Relaxed surfaces of Ni3Zn2Ge4 (P-3m1)

Miller indices refer to the conventional cell with roughly a = 4.0 Å, c = 9.9 Å. A slab's termination, or an adsorbate's site, needn't be the most stable one. Unless it was free, the lattice is the bulk crystal's, which may come from another functional.

A (0001) slab (4 Ge, 3 Ni and 2 Zn atoms), relaxed in RPBE:
9
Lattice="4.0725 0 0 -2.0362 3.5269 0 0 0 22.1844" pbc="T T F"
Ge 0 2.351 6.96
Ni 2.036 1.176 7.737
Ge 0 0 8.646
Zn 2.036 1.176 10.279
Ni 0 0 11.092
Zn 0 2.351 11.905
Ge 0 0 13.538
Ni 0 2.351 14.447
Ge 2.036 1.176 15.224

A (0001) slab with CO added as an adsorbate (1 C, 12 Ge, 9 Ni, 1 O and 6 Zn atoms), relaxed in RPBE with the first 15 atoms held:
29
Lattice="0 7.0537 0 -6.1087 3.5269 0 0 0 22.1844" pbc="T T F"
Ge -4.072 2.351 5.71
Ge 0 2.351 5.71
Ge -2.036 5.878 5.71
Ni -2.036 1.176 6.487
Ni -4.072 4.702 6.487
Ni 0 4.702 6.487
Ge 0 0 7.396
Ge -2.036 3.527 7.396
Ge -4.072 7.054 7.396
Zn -2.036 1.176 9.029
Zn -4.072 4.702 9.029
Zn 0 4.702 9.029
Ni 0 0 9.842
Ni -2.036 3.527 9.842
Ni -4.072 7.054 9.842
Zn 0 2.351 10.633
Zn -2.036 5.878 10.633
Zn -4.073 9.405 10.73
Ge -2.099 3.489 12.261
Ge -4.074 7.123 12.261
Ge -6.05 10.544 12.261
Ni -0.002 2.348 13.164
Ni -2.038 5.875 13.164
Ni -4.075 9.403 13.558
Ge -0.135 4.622 13.946
Ge -4.074 4.856 13.946
Ge -1.905 8.149 13.947
C -4.076 2.356 15.347
O -4.077 2.359 16.51

A (0001) slab (12 Ge, 9 Ni and 6 Zn atoms), relaxed in RPBE with the first 15 atoms held:
27
Lattice="0 7.0537 0 -6.1087 3.5269 0 0 0 22.1844" pbc="T T F"
Ge -4.072 2.351 5.71
Ge 0 2.351 5.71
Ge -2.036 5.878 5.71
Ni -2.036 1.176 6.487
Ni -4.072 4.702 6.487
Ni 0 4.702 6.487
Ge 0 0 7.396
Ge -2.036 3.527 7.396
Ge -4.072 7.054 7.396
Zn -2.036 1.176 9.029
Zn -4.072 4.702 9.029
Zn 0 4.702 9.029
Ni 0 0 9.842
Ni -2.036 3.527 9.842
Ni -4.072 7.054 9.842
Zn -4.072 2.352 10.649
Zn -6.108 5.878 10.643
Zn -2.036 5.878 10.643
Ge 0 0.001 12.268
Ge -2.033 3.527 12.268
Ge -4.07 7.054 12.268
Ni -4.07 2.352 13.193
Ni -6.107 5.878 13.19
Ni -2.034 5.878 13.19
Ge -2.035 1.176 13.975
Ge -4.07 4.703 13.973
Ge -6.106 8.229 13.974
